Relaxed structures: Fm-3m NaCl(100) on Fm-3m PbSe(100)

5 cells of NaCl(100) on 4 of PbSe(100), with [031] along [011]; the film is strained by −1.0% and −1.0% in the plane and +0.6% along its normal. The learned potential PET-MAD placed the film on the substrate, for up to three pairs of terminations. DFT then relaxed up to 6 Å on each side of the interface, with the rest of the substrate held and the rest of the film rigid, and the same atoms of each slab alone.

The strained slab of Fm-3m NaCl(100) alone (35 Cl and 35 Na atoms), relaxed in r2SCAN+rVV10:
70
Lattice="8.6904 0 0 0 8.6904 0 0 0 30.24" pbc="T T F"
Cl 5.016 1.384 6.691
Cl 8.491 3.122 6.694
Cl 3.277 4.86 6.696
Cl 6.754 6.599 6.692
Cl 1.54 8.339 6.693
Na 7.625 0.516 6.803
Na 2.41 2.257 6.807
Na 5.884 3.992 6.802
Na 0.672 5.729 6.805
Na 4.148 7.466 6.803
Cl 7.619 0.517 9.546
Na 5.013 1.386 9.506
Cl 2.405 2.254 9.547
Na 8.49 3.124 9.512
Cl 5.88 3.994 9.545
Na 3.276 4.866 9.515
Cl 0.667 5.731 9.542
Na 6.754 6.602 9.507
Cl 4.143 7.47 9.543
Na 1.538 8.337 9.506
Na 7.616 0.522 12.323
Cl 5.009 1.391 12.323
Na 2.402 2.26 12.323
Cl 8.485 3.129 12.323
Na 5.878 3.998 12.323
Cl 3.271 4.867 12.323
Na 0.664 5.736 12.323
Cl 6.747 6.605 12.323
Na 4.14 7.474 12.323
Cl 1.533 8.343 12.323
Cl 7.616 0.522 15.117
Na 5.009 1.391 15.117
Cl 2.402 2.26 15.117
Na 8.485 3.129 15.117
Cl 5.878 3.998 15.117
Na 3.271 4.867 15.117
Cl 0.664 5.736 15.117
Na 6.747 6.605 15.117
Cl 4.14 7.474 15.117
Na 1.533 8.343 15.117
Na 7.616 0.522 17.91
Cl 5.009 1.391 17.91
Na 2.402 2.26 17.91
Cl 8.485 3.129 17.91
Na 5.878 3.998 17.91
Cl 3.271 4.867 17.91
Na 0.664 5.736 17.91
Cl 6.747 6.605 17.91
Na 4.14 7.474 17.91
Cl 1.533 8.343 17.91
Cl 7.62 0.522 20.69
Na 5.021 1.396 20.72
Cl 2.405 2.26 20.69
Na 8.497 3.134 20.72
Cl 5.882 3.998 20.69
Na 3.283 4.872 20.72
Cl 0.667 5.736 20.69
Na 6.759 6.61 20.72
Cl 4.144 7.474 20.69
Na 1.545 8.348 20.72
Na 7.621 0.522 23.439
Na 2.407 2.26 23.439
Na 5.883 3.998 23.439
Na 0.669 5.736 23.439
Na 4.145 7.474 23.439
Cl 5.013 1.39 23.549
Cl 8.489 3.128 23.549
Cl 3.275 4.866 23.549
Cl 6.751 6.604 23.549
Cl 1.537 8.342 23.549
